Relaxed structures: Fd-3m C(110) on Fd-3m ZnRh2O4(110)

6 cells of C(110) on 1 of ZnRh2O4(110), with [1-1-1] along [1-10]; the film is strained by −2.4% and −2.4% in the plane and +0.4% along its normal. The learned potential PET-MAD placed the film on the substrate, for up to three pairs of terminations. DFT then relaxed up to 6 Å on each side of the interface, with the rest of the substrate held and the rest of the film rigid, and the same atoms of each slab alone.

The interface (C132H12O64Rh32Zn16), relaxed in r2SCAN+rVV10:
256
Lattice="6.0143 0 0 0 8.5055 0 0 0 51.84" pbc="T T F"
O 6.001 5.27 6.655
Rh 0 3.436 6.818
O 0.004 1.305 6.951
Zn 0.004 6.482 8.119
Rh 1.523 1.046 8.214
Rh 4.495 1.043 8.214
O 1.389 3.115 8.209
O 4.625 3.114 8.21
O 1.591 7.599 8.307
O 4.428 7.6 8.308
Zn 3.007 4.084 8.533
O 3.01 0.962 9.623
O 6.012 1.179 9.634
Rh 0.001 3.191 9.741
Rh 3.009 7.446 9.685
O 6.014 5.229 9.855
O 3.007 5.417 9.855
Zn 3.01 2.094 11.245
O 1.388 3.271 11.221
O 4.628 3.273 11.222
Rh 1.497 5.324 11.236
Rh 4.517 5.325 11.236
O 1.62 7.358 11.235
O 4.393 7.358 11.237
Zn 0 8.476 11.223
O 0 5.234 12.617
O 3.007 5.398 12.617
Rh 0 3.19 12.733
Rh 3.007 7.442 12.733
O 3.007 0.981 12.849
O 0 1.145 12.849
Rh 1.504 1.063 14.237
Rh 4.511 1.063 14.237
O 1.388 3.107 14.237
O 4.627 3.107 14.237
Zn 3.007 4.253 14.237
Zn 0 6.379 14.237
O 1.62 7.524 14.237
O 4.395 7.524 14.237
O 3.007 0.981 15.624
O 0 1.145 15.624
Rh 0 3.19 15.74
Rh 3.007 7.442 15.74
O 0 5.234 15.856
O 3.007 5.398 15.856
Zn 0 0 17.244
Zn 3.007 2.126 17.244
O 1.388 3.272 17.244
O 4.627 3.272 17.244
Rh 1.504 5.316 17.244
Rh 4.511 5.316 17.244
O 1.62 7.36 17.244
O 4.395 7.36 17.244
O 0 5.234 18.631
O 3.007 5.398 18.631
Rh 0 3.19 18.747
Rh 3.007 7.442 18.747
O 3.007 0.981 18.863
O 0 1.145 18.863
Rh 1.504 1.063 20.251
Rh 4.511 1.063 20.251
O 1.388 3.107 20.251
O 4.627 3.107 20.251
Zn 3.007 4.253 20.251
Zn 0 6.379 20.251
O 1.62 7.524 20.251
O 4.395 7.524 20.251
O 3.007 0.981 21.638
O 0 1.145 21.638
Rh 0 3.19 21.754
Rh 3.007 7.442 21.754
O 0 5.234 21.87
O 3.007 5.398 21.87
Zn 0 0 23.258
Zn 3.007 2.126 23.258
O 1.388 3.272 23.258
O 4.627 3.272 23.258
Rh 1.504 5.316 23.258
Rh 4.511 5.316 23.258
O 1.62 7.36 23.258
O 4.395 7.36 23.258
O 0 5.234 24.645
O 3.007 5.398 24.645
Rh 0 3.19 24.762
Rh 3.007 7.442 24.762
O 3.007 0.981 24.878
O 0 1.145 24.878
Rh 1.495 1.064 26.24
O 1.568 7.512 26.191
Rh 4.514 1.071 26.256
O 1.4 3.096 26.253
O 4.646 3.124 26.299
Zn 3.006 4.255 26.259
Zn 6.001 6.326 26.312
O 4.393 7.515 26.294
O 2.997 0.984 27.606
O 0.002 1.193 27.647
Rh 2.912 7.387 27.707
Rh 0.055 3.239 27.847
O 2.965 5.384 27.859
O 0.041 5.252 28.044
Zn 3.171 2.506 28.844
O 1.379 7.25 29.036
Zn 5.793 8.384 29.027
O 1.487 3.272 29.245
O 4.769 3.429 29.298
O 4.183 7.454 29.252
Rh 1.538 5.247 29.41
Rh 4.631 5.418 29.532
Rh 2.37 8.46 30.212
O 3.467 1.516 30.621
O 3.09 5.446 30.676
C 0.952 0.747 31.608
C 5.397 4.986 31.619
C 0.833 5.078 31.62
C 2.909 2.19 31.68
C 3.395 7.768 31.748
C 5.481 0.619 31.77
C 1.47 2.072 31.817
C 4.866 3.646 31.781
C 1.396 6.361 31.837
C 2.855 6.35 31.759
C 4.869 7.872 31.753
C 3.495 3.525 31.86
C 4.916 1.448 32.903
C 5.435 2.837 32.901
C 0.913 2.852 32.923
C 1.399 4.273 32.889
C 4.892 5.698 32.919
C 5.402 7.093 32.926
C 1.403 0.024 32.981
C 2.893 0.007 32.976
C 3.415 1.427 32.982
C 2.887 4.286 32.958
C 3.405 5.681 32.993
C 0.872 7.135 32.952
C 0.894 0.741 34.218
C 5.406 0.731 34.217
C 2.909 2.144 34.226
C 1.403 2.156 34.234
C 3.407 3.563 34.233
C 4.915 3.564 34.212
C 0.893 4.984 34.194
C 5.409 4.985 34.198
C 1.392 6.403 34.23
C 2.899 6.397 34.234
C 3.401 7.816 34.239
C 4.903 7.82 34.218
C 1.397 0.024 35.484
C 2.902 0.022 35.484
C 3.402 1.442 35.484
C 4.907 1.44 35.484
C 0.897 2.857 35.484
C 5.407 2.859 35.484
C 1.397 4.277 35.484
C 2.902 4.275 35.484
C 3.402 5.694 35.484
C 4.907 5.693 35.484
C 0.897 7.11 35.484
C 5.407 7.112 35.484
C 0.897 0.731 36.747
C 5.407 0.733 36.747
C 2.902 2.149 36.747
C 1.397 2.15 36.747
C 3.402 3.568 36.747
C 4.907 3.566 36.747
C 0.897 4.984 36.747
C 5.407 4.986 36.747
C 1.397 6.403 36.747
C 2.902 6.401 36.747
C 3.402 7.821 36.747
C 4.907 7.819 36.747
C 1.397 0.024 38.011
C 2.902 0.022 38.011
C 3.402 1.442 38.011
C 4.907 1.44 38.011
C 0.897 2.857 38.011
C 5.407 2.859 38.011
C 1.397 4.277 38.011
C 2.902 4.275 38.011
C 3.402 5.694 38.011
C 4.907 5.693 38.011
C 0.897 7.11 38.011
C 5.407 7.112 38.011
C 0.897 0.731 39.274
C 5.407 0.733 39.274
C 2.902 2.149 39.274
C 1.397 2.15 39.274
C 3.402 3.568 39.274
C 4.907 3.566 39.274
C 0.897 4.984 39.274
C 5.407 4.986 39.274
C 1.397 6.403 39.274
C 2.902 6.401 39.274
C 3.402 7.821 39.274
C 4.907 7.819 39.274
C 1.397 0.024 40.537
C 2.902 0.022 40.537
C 3.402 1.442 40.537
C 4.907 1.44 40.537
C 0.897 2.857 40.537
C 5.407 2.859 40.537
C 1.397 4.277 40.537
C 2.902 4.275 40.537
C 3.402 5.694 40.537
C 4.907 5.693 40.537
C 0.897 7.11 40.537
C 5.407 7.112 40.537
C 0.898 0.73 41.795
C 5.406 0.733 41.795
C 2.903 2.148 41.795
C 1.397 2.15 41.795
C 3.402 3.568 41.795
C 4.907 3.566 41.795
C 0.898 4.983 41.795
C 5.406 4.986 41.795
C 1.397 6.403 41.795
C 2.903 6.401 41.795
C 3.402 7.821 41.795
C 4.907 7.818 41.795
C 1.398 0.023 43.055
C 2.902 0.023 43.056
C 3.403 1.441 43.055
C 4.906 1.441 43.056
C 0.897 2.858 43.056
C 5.408 2.858 43.055
C 1.398 4.276 43.055
C 2.902 4.276 43.056
C 3.403 5.693 43.055
C 4.906 5.693 43.056
C 0.897 7.111 43.056
C 5.408 7.111 43.055
C 0.891 0.741 44.296
C 5.414 0.723 44.295
C 1.404 2.141 44.295
C 2.895 2.158 44.296
C 3.409 3.558 44.295
C 4.9 3.576 44.296
C 0.891 4.993 44.296
C 5.414 4.976 44.295
C 1.404 6.394 44.295
C 2.895 6.411 44.296
C 3.409 7.811 44.295
C 4.9 7.828 44.296
H 1.244 0.245 45.198
H 5.065 1.22 45.2
H 3.249 1.662 45.198
H 1.056 2.638 45.2
H 5.254 3.08 45.198
H 3.061 4.056 45.2
H 1.244 4.497 45.198
H 5.065 5.473 45.2
H 3.249 5.915 45.198
H 1.056 6.891 45.2
H 5.254 7.332 45.198
H 3.061 8.308 45.2

The strained slab of Fd-3m C(110) alone (C132H12), relaxed in r2SCAN+rVV10:
144
Lattice="6.0143 0 0 0 8.5055 0 0 0 26.88" pbc="T T F"
C 5.554 0.654 6.766
C 0.941 0.799 6.766
C 1.544 2.073 6.765
C 2.945 2.216 6.765
C 3.549 3.489 6.763
C 4.95 3.634 6.762
C 5.553 4.906 6.762
C 0.94 5.051 6.762
C 1.544 6.324 6.764
C 2.946 6.468 6.763
C 3.55 7.741 6.765
C 4.951 7.887 6.765
C 5.519 2.831 7.85
C 1.511 4.248 7.849
C 2.98 4.295 7.849
C 3.516 5.664 7.85
C 4.986 5.712 7.85
C 2.982 0.041 7.853
C 3.515 1.412 7.852
C 4.985 1.461 7.853
C 0.974 2.878 7.851
C 0.977 7.129 7.852
C 5.521 7.082 7.851
C 1.512 8.5 7.852
C 0.994 0.728 9.145
C 5.505 0.727 9.145
C 1.495 2.146 9.143
C 2.999 2.146 9.145
C 3.499 3.564 9.143
C 5.003 3.562 9.144
C 0.992 4.978 9.144
C 5.503 4.98 9.144
C 1.495 6.395 9.145
C 2.999 6.397 9.143
C 3.502 7.814 9.146
C 5.005 7.815 9.145
C 1.494 0.018 10.404
C 2.999 0.017 10.404
C 3.499 1.436 10.404
C 5.004 1.434 10.404
C 0.995 2.852 10.404
C 5.504 2.853 10.404
C 1.494 4.271 10.404
C 2.999 4.269 10.404
C 3.499 5.689 10.404
C 5.004 5.687 10.404
C 0.995 7.105 10.404
C 5.504 7.106 10.404
C 0.995 0.725 11.667
C 5.504 0.727 11.667
C 1.494 2.145 11.667
C 2.999 2.143 11.667
C 3.499 3.562 11.667
C 5.004 3.561 11.667
C 0.995 4.978 11.667
C 5.504 4.98 11.667
C 1.494 6.397 11.667
C 2.999 6.396 11.667
C 3.499 7.815 11.667
C 5.004 7.813 11.667
C 1.494 0.018 12.93
C 2.999 0.017 12.93
C 3.499 1.436 12.93
C 5.004 1.434 12.93
C 0.995 2.852 12.93
C 5.504 2.853 12.93
C 1.494 4.271 12.93
C 2.999 4.269 12.93
C 3.499 5.689 12.93
C 5.004 5.687 12.93
C 0.995 7.105 12.93
C 5.504 7.106 12.93
C 0.995 0.725 14.194
C 5.504 0.727 14.194
C 1.494 2.145 14.194
C 2.999 2.143 14.194
C 3.499 3.562 14.194
C 5.004 3.561 14.194
C 0.995 4.978 14.194
C 5.504 4.98 14.194
C 1.494 6.397 14.194
C 2.999 6.396 14.194
C 3.499 7.815 14.194
C 5.004 7.813 14.194
C 1.494 0.018 15.457
C 2.999 0.017 15.457
C 3.499 1.436 15.457
C 5.004 1.434 15.457
C 0.995 2.852 15.457
C 5.504 2.853 15.457
C 1.494 4.271 15.457
C 2.999 4.269 15.457
C 3.499 5.689 15.457
C 5.004 5.687 15.457
C 0.995 7.105 15.457
C 5.504 7.106 15.457
C 0.995 0.725 16.715
C 5.504 0.727 16.715
C 1.494 2.145 16.715
C 3 2.142 16.715
C 3.499 3.562 16.715
C 5.005 3.56 16.715
C 0.995 4.978 16.715
C 5.504 4.98 16.715
C 1.494 6.397 16.715
C 3 6.395 16.715
C 3.499 7.815 16.715
C 5.005 7.813 16.715
C 1.495 0.017 17.975
C 2.999 0.017 17.976
C 3.5 1.435 17.975
C 5.003 1.435 17.976
C 0.994 2.852 17.976
C 5.505 2.852 17.975
C 1.495 4.27 17.975
C 2.999 4.27 17.976
C 3.5 5.688 17.975
C 5.003 5.688 17.976
C 0.994 7.105 17.976
C 5.505 7.105 17.975
C 0.988 0.735 19.216
C 5.511 0.717 19.215
C 1.502 2.135 19.215
C 2.993 2.152 19.216
C 3.506 3.553 19.215
C 4.997 3.57 19.216
C 0.988 4.987 19.216
C 5.511 4.97 19.215
C 1.502 6.388 19.215
C 2.993 6.405 19.216
C 3.506 7.805 19.215
C 4.997 7.823 19.216
H 1.342 0.239 20.118
H 5.163 1.215 20.119
H 3.346 1.656 20.118
H 1.153 2.632 20.119
H 5.351 3.074 20.118
H 3.158 4.05 20.119
H 1.342 4.492 20.118
H 5.163 5.467 20.119
H 3.346 5.909 20.118
H 1.153 6.885 20.119
H 5.351 7.327 20.118
H 3.158 8.303 20.119

The interface (C132H12O64Rh32Zn16), relaxed in r2SCAN+rVV10:
256
Lattice="6.0143 0 0 0 8.5055 0 0 0 51.84" pbc="T T F"
O 1.12 3.341 6.61
O 1.909 7.204 6.702
Rh 1.469 5.368 6.788
Zn 2.135 1.981 7.177
O 5.998 5.281 8.047
O 2.953 5.316 8.071
Rh 5.927 3.287 8.224
Rh 3.035 7.325 8.211
O 3.023 0.884 8.318
O 0.001 1.239 8.36
Rh 1.486 1.058 9.733
Rh 4.524 1.067 9.72
O 1.301 3.102 9.673
Zn 2.966 4.286 9.71
Zn 0.025 6.369 9.666
O 1.689 7.536 9.703
O 4.446 7.528 9.749
O 4.57 3.123 9.757
O 3.019 0.962 11.125
O 5.997 1.158 11.1
Rh 5.993 3.196 11.227
Rh 3.029 7.439 11.224
O 0.002 5.237 11.333
O 3.004 5.393 11.341
Zn 0 0 12.724
Zn 3.007 2.126 12.724
O 1.388 3.272 12.724
O 4.627 3.272 12.724
Rh 1.504 5.316 12.724
Rh 4.511 5.316 12.724
O 1.62 7.36 12.724
O 4.395 7.36 12.724
O 0 5.234 14.111
O 3.007 5.398 14.111
Rh 0 3.19 14.227
Rh 3.007 7.442 14.227
O 3.007 0.981 14.343
O 0 1.145 14.343
Rh 1.504 1.063 15.731
Rh 4.511 1.063 15.731
O 1.388 3.107 15.731
O 4.627 3.107 15.731
Zn 3.007 4.253 15.731
Zn 0 6.379 15.731
O 1.62 7.524 15.731
O 4.395 7.524 15.731
O 3.007 0.981 17.118
O 0 1.145 17.118
Rh 0 3.19 17.234
Rh 3.007 7.442 17.234
O 0 5.234 17.35
O 3.007 5.398 17.35
Zn 0 0 18.738
Zn 3.007 2.126 18.738
O 1.388 3.272 18.738
O 4.627 3.272 18.738
Rh 1.504 5.316 18.738
Rh 4.511 5.316 18.738
O 1.62 7.36 18.738
O 4.395 7.36 18.738
O 0 5.234 20.126
O 3.007 5.398 20.125
Rh 0 3.19 20.242
Rh 3.007 7.442 20.242
O 3.007 0.981 20.358
O 0 1.145 20.358
Rh 1.504 1.063 21.745
Rh 4.511 1.063 21.745
O 1.388 3.107 21.745
O 4.627 3.107 21.745
Zn 3.007 4.253 21.745
Zn 0 6.379 21.745
O 1.62 7.524 21.745
O 4.395 7.524 21.745
O 3.007 0.981 23.133
O 0 1.145 23.133
Rh 0 3.19 23.249
Rh 3.007 7.442 23.249
O 0 5.234 23.365
O 3.007 5.398 23.365
Zn 0 0 24.752
Zn 3.007 2.126 24.752
O 1.388 3.272 24.752
O 4.627 3.272 24.752
Rh 1.504 5.316 24.752
Rh 4.511 5.316 24.752
O 1.62 7.36 24.752
O 4.395 7.36 24.752
O 6.013 5.241 26.103
O 3.007 5.386 26.167
O 3.029 0.958 26.328
O 6 1.175 26.327
Rh 0.014 3.211 26.256
Rh 3.025 7.426 26.275
Zn 0.043 6.443 27.627
Rh 1.517 1.045 27.674
Rh 4.517 1.107 27.723
O 1.449 3.077 27.725
O 4.426 7.576 27.712
O 4.697 3.177 27.79
O 1.694 7.495 27.847
Zn 2.984 4.415 28.013
O 2.983 1.007 29.04
O 6.003 1.2 29.046
O 0.667 5.109 29.032
Rh 0.102 3.202 29.273
O 3.503 5.563 29.512
Rh 3.125 7.496 29.488
Zn 1.515 1.01 30.346
Rh 5.802 6.18 30.333
O 4.745 7.831 30.542
O 4.664 3.353 30.696
C 2.453 7.038 31.515
C 1.105 2.992 31.606
C 0.528 0.017 31.746
C 5.062 0.073 31.68
C 0.978 7.097 31.713
C 4.442 1.42 31.844
C 3.028 1.509 31.782
C 5.047 4.188 31.759
C 0.504 4.312 31.789
C 4.54 5.615 31.763
C 3.101 5.765 31.766
C 2.494 2.824 31.883
C 0.523 2.151 32.947
C 3.021 7.806 32.926
C 1.016 0.727 32.971
C 2.506 0.697 32.967
C 5.044 2.152 32.976
C 3.054 3.609 32.975
C 4.538 3.554 33.029
C 1.03 5.016 32.982
C 2.541 5.009 32.96
C 0.531 6.416 33.004
C 5.044 6.395 32.998
C 4.517 7.817 32.966
C 5.023 0.021 34.245
C 3.023 1.434 34.244
C 1.029 2.862 34.227
C 2.529 7.115 34.231
C 0.519 0.034 34.253
C 4.528 1.436 34.261
C 2.528 2.861 34.251
C 0.537 4.284 34.254
C 5.043 4.275 34.259
C 3.03 5.705 34.252
C 4.531 5.701 34.259
C 1.024 7.121 34.253
C 1.024 0.736 35.513
C 2.529 0.738 35.513
C 0.524 2.155 35.513
C 5.033 2.154 35.513
C 3.028 3.571 35.513
C 4.534 3.573 35.513
C 1.024 4.989 35.513
C 2.529 4.991 35.513
C 0.524 6.408 35.513
C 5.033 6.406 35.513
C 3.028 7.824 35.513
C 4.534 7.826 35.513
C 0.524 0.029 36.776
C 5.033 0.027 36.776
C 3.028 1.445 36.776
C 4.534 1.447 36.776
C 1.024 2.862 36.776
C 2.529 2.864 36.776
C 0.524 4.282 36.776
C 5.033 4.28 36.776
C 3.028 5.698 36.776
C 4.534 5.699 36.776
C 1.024 7.115 36.776
C 2.529 7.117 36.776
C 1.024 0.736 38.04
C 2.529 0.738 38.04
C 0.524 2.155 38.04
C 5.033 2.154 38.04
C 3.028 3.571 38.04
C 4.534 3.573 38.04
C 1.024 4.989 38.04
C 2.529 4.991 38.04
C 0.524 6.408 38.04
C 5.033 6.406 38.04
C 3.028 7.824 38.04
C 4.534 7.826 38.04
C 0.524 0.029 39.303
C 5.033 0.027 39.303
C 3.028 1.445 39.303
C 4.534 1.447 39.303
C 1.024 2.862 39.303
C 2.529 2.864 39.303
C 0.524 4.282 39.303
C 5.033 4.28 39.303
C 3.028 5.698 39.303
C 4.534 5.699 39.303
C 1.024 7.115 39.303
C 2.529 7.117 39.303
C 1.024 0.736 40.566
C 2.529 0.738 40.566
C 0.524 2.155 40.566
C 5.033 2.154 40.566
C 3.028 3.571 40.566
C 4.534 3.573 40.566
C 1.024 4.989 40.566
C 2.529 4.991 40.566
C 0.524 6.408 40.566
C 5.033 6.406 40.566
C 3.028 7.824 40.566
C 4.534 7.826 40.566
C 0.524 0.03 41.825
C 5.033 0.027 41.825
C 3.028 1.445 41.825
C 4.534 1.447 41.825
C 1.023 2.862 41.825
C 2.529 2.865 41.825
C 0.524 4.282 41.825
C 5.033 4.28 41.825
C 3.028 5.698 41.825
C 4.534 5.7 41.825
C 1.023 7.115 41.825
C 2.529 7.118 41.825
C 1.024 0.737 43.084
C 2.528 0.737 43.085
C 0.523 2.155 43.085
C 5.034 2.155 43.084
C 3.029 3.572 43.084
C 4.533 3.572 43.085
C 1.024 4.99 43.084
C 2.528 4.99 43.085
C 0.523 6.408 43.085
C 5.034 6.408 43.084
C 3.029 7.825 43.084
C 4.533 7.825 43.085
C 0.517 0.02 44.325
C 5.04 0.037 44.325
C 4.527 1.437 44.325
C 3.036 1.455 44.325
C 1.031 2.872 44.325
C 2.522 2.855 44.325
C 0.517 4.272 44.325
C 5.04 4.29 44.325
C 3.036 5.707 44.325
C 4.527 5.69 44.325
C 1.031 7.125 44.325
C 2.522 7.108 44.325
H 0.871 0.516 45.227
H 2.687 0.957 45.229
H 4.88 1.933 45.227
H 0.682 2.375 45.229
H 2.876 3.351 45.227
H 4.692 3.792 45.229
H 0.871 4.768 45.227
H 2.687 5.21 45.229
H 4.88 6.186 45.227
H 0.682 6.628 45.229
H 2.876 7.604 45.227
H 4.692 8.045 45.229

The interface (C132H12O64Rh32Zn16), relaxed in r2SCAN+rVV10:
256
Lattice="6.0143 0 0 0 8.5055 0 0 0 51.84" pbc="T T F"
Rh 6.014 3.13 6.565
O 0.002 1.215 6.776
O 3.007 1.213 6.882
Rh 1.532 1.063 8.078
Rh 4.483 1.061 8.078
O 1.361 3.161 8.105
O 4.654 3.16 8.104
O 1.627 7.588 8.221
O 4.389 7.587 8.221
Zn 3.008 4.035 8.481
Zn 0.002 6.809 8.657
O 3.008 0.99 9.533
O 0.003 1.149 9.518
Rh 0.001 3.187 9.633
Rh 3.008 7.467 9.645
O 6.013 5.239 9.794
O 3.007 5.412 9.79
O 1.38 3.263 11.143
O 4.635 3.265 11.144
Zn 0.002 0.042 11.156
Zn 3.008 2.091 11.164
Rh 1.502 5.316 11.177
Rh 4.512 5.318 11.177
O 1.606 7.358 11.171
O 4.408 7.358 11.173
O 0 5.234 12.549
O 3.007 5.398 12.549
Rh 0 3.19 12.665
Rh 3.007 7.442 12.665
O 3.007 0.981 12.781
O 0 1.145 12.781
Rh 1.504 1.063 14.169
Rh 4.511 1.063 14.169
O 1.388 3.107 14.169
O 4.627 3.107 14.169
Zn 3.007 4.253 14.169
Zn 0 6.379 14.169
O 1.62 7.524 14.169
O 4.395 7.524 14.169
O 3.007 0.981 15.556
O 0 1.145 15.556
Rh 0 3.19 15.672
Rh 3.007 7.442 15.672
O 0 5.234 15.788
O 3.007 5.398 15.788
Zn 0 0 17.176
Zn 3.007 2.126 17.176
O 1.388 3.272 17.176
O 4.627 3.272 17.176
Rh 1.504 5.316 17.176
Rh 4.511 5.316 17.176
O 1.62 7.36 17.176
O 4.395 7.36 17.176
O 0 5.234 18.564
O 3.007 5.398 18.564
Rh 0 3.19 18.68
Rh 3.007 7.442 18.68
O 3.007 0.981 18.796
O 0 1.145 18.796
Rh 1.504 1.063 20.183
Rh 4.511 1.063 20.183
O 1.388 3.107 20.183
O 4.627 3.107 20.183
Zn 3.007 4.253 20.183
Zn 0 6.379 20.183
O 1.62 7.524 20.183
O 4.395 7.524 20.183
O 3.007 0.981 21.571
O 0 1.145 21.571
Rh 0 3.19 21.687
Rh 3.007 7.442 21.687
O 0 5.234 21.803
O 3.007 5.398 21.803
Zn 0 0 23.19
Zn 3.007 2.126 23.19
O 1.388 3.272 23.19
O 4.627 3.272 23.19
Rh 1.504 5.316 23.19
Rh 4.511 5.316 23.19
O 1.62 7.36 23.19
O 4.395 7.36 23.19
O 0 5.234 24.578
O 3.007 5.398 24.578
Rh 0 3.19 24.694
Rh 3.007 7.442 24.694
O 3.007 0.981 24.81
O 0 1.145 24.81
O 4.441 7.54 26.114
Rh 1.489 1.064 26.219
Rh 4.53 1.064 26.206
O 1.36 3.106 26.219
O 4.626 3.095 26.195
Zn 3.003 4.199 26.175
Zn 0.001 6.392 26.183
O 1.606 7.528 26.17
O 3.013 0.967 27.554
Rh 3.06 7.43 27.591
O 0.01 1.152 27.665
Rh 5.971 3.18 27.761
O 5.91 5.222 27.776
O 3.037 5.385 27.767
O 4.547 7.36 28.933
O 1.679 7.398 29.006
O 4.532 3.337 29.099
O 1.388 3.38 29.068
Rh 1.454 5.393 29.09
Zn 2.952 2.211 29.189
Rh 4.481 5.337 29.188
Zn 0.14 0 29.571
Rh 3.326 8.263 30.265
O 2.76 5.598 30.449
O 0.143 5.509 30.558
C 0.647 7.85 31.631
C 2.727 4.991 31.728
C 0.076 6.429 31.688
C 4.119 0.79 31.834
C 0.088 2.245 31.825
C 2.117 3.646 31.814
C 2.127 7.943 31.825
C 2.67 0.772 31.87
C 4.714 2.119 31.855
C 0.725 3.53 31.885
C 4.64 6.416 31.893
C 4.142 5.111 31.955
C 0.15 0.034 32.959
C 4.67 0.055 33.019
C 0.652 1.448 32.983
C 2.124 1.524 33.001
C 2.655 2.909 33
C 4.145 2.913 32.987
C 0.148 4.342 32.992
C 4.685 4.297 33.012
C 0.645 5.742 32.985
C 2.138 5.756 32.986
C 2.641 7.159 33.006
C 4.127 7.184 33.029
C 2.648 0.783 34.276
C 4.16 0.776 34.281
C 0.141 2.183 34.27
C 4.656 2.192 34.28
C 0.654 3.606 34.278
C 2.151 3.615 34.281
C 2.646 5.033 34.266
C 4.156 5.031 34.292
C 0.143 6.448 34.267
C 4.65 6.447 34.289
C 0.645 7.863 34.263
C 2.143 7.866 34.28
C 0.144 0.067 35.539
C 4.653 0.069 35.539
C 0.644 1.487 35.539
C 2.149 1.485 35.539
C 2.648 2.904 35.539
C 4.154 2.902 35.539
C 0.144 4.32 35.539
C 4.653 4.322 35.539
C 0.644 5.739 35.539
C 2.149 5.737 35.539
C 2.648 7.157 35.539
C 4.154 7.155 35.539
C 2.648 0.778 36.802
C 4.154 0.776 36.802
C 0.144 2.193 36.802
C 4.653 2.195 36.802
C 0.644 3.613 36.802
C 2.149 3.611 36.802
C 2.648 5.03 36.802
C 4.154 5.029 36.802
C 0.144 6.446 36.802
C 4.653 6.448 36.802
C 0.644 7.866 36.802
C 2.149 7.864 36.802
C 0.144 0.067 38.065
C 4.653 0.069 38.065
C 0.644 1.487 38.065
C 2.149 1.485 38.065
C 2.648 2.904 38.065
C 4.154 2.902 38.065
C 0.144 4.32 38.065
C 4.653 4.322 38.065
C 0.644 5.739 38.065
C 2.149 5.737 38.065
C 2.648 7.157 38.065
C 4.154 7.155 38.065
C 2.648 0.778 39.328
C 4.154 0.776 39.328
C 0.144 2.193 39.328
C 4.653 2.195 39.328
C 0.644 3.613 39.328
C 2.149 3.611 39.328
C 2.648 5.03 39.328
C 4.154 5.029 39.328
C 0.144 6.446 39.328
C 4.653 6.448 39.328
C 0.644 7.866 39.328
C 2.149 7.864 39.328
C 0.144 0.067 40.592
C 4.653 0.069 40.592
C 0.644 1.487 40.592
C 2.149 1.485 40.592
C 2.648 2.904 40.592
C 4.154 2.902 40.592
C 0.144 4.32 40.592
C 4.653 4.322 40.592
C 0.644 5.739 40.592
C 2.149 5.737 40.592
C 2.648 7.157 40.592
C 4.154 7.155 40.592
C 2.648 0.778 41.85
C 4.653 2.195 41.85
C 0.644 3.613 41.85
C 2.648 5.03 41.85
C 4.653 6.448 41.85
C 0.644 7.866 41.85
C 4.154 0.775 41.85
C 0.145 2.193 41.85
C 2.149 3.611 41.85
C 4.154 5.028 41.85
C 0.145 6.446 41.85
C 2.149 7.863 41.85
C 0.144 0.068 43.11
C 4.654 0.068 43.109
C 0.645 1.485 43.109
C 2.148 1.485 43.11
C 2.65 2.903 43.109
C 4.153 2.903 43.11
C 0.144 4.321 43.11
C 4.654 4.321 43.109
C 0.645 5.738 43.109
C 2.148 5.738 43.11
C 2.65 7.156 43.109
C 4.153 7.156 43.11
C 2.656 0.768 44.35
C 4.147 0.785 44.35
C 0.137 2.203 44.35
C 4.661 2.186 44.35
C 0.651 3.603 44.35
C 2.142 3.621 44.35
C 2.656 5.021 44.35
C 4.147 5.038 44.35
C 4.661 6.438 44.35
C 0.137 6.456 44.35
C 0.651 7.856 44.35
C 2.142 7.873 44.35
H 4.501 0.289 45.253
H 2.307 1.265 45.254
H 0.491 1.707 45.253
H 4.312 2.683 45.254
H 2.496 3.125 45.253
H 0.303 4.1 45.254
H 4.501 4.542 45.253
H 2.307 5.518 45.254
H 0.491 5.96 45.253
H 4.312 6.936 45.254
H 2.496 7.377 45.253
H 0.303 8.353 45.254
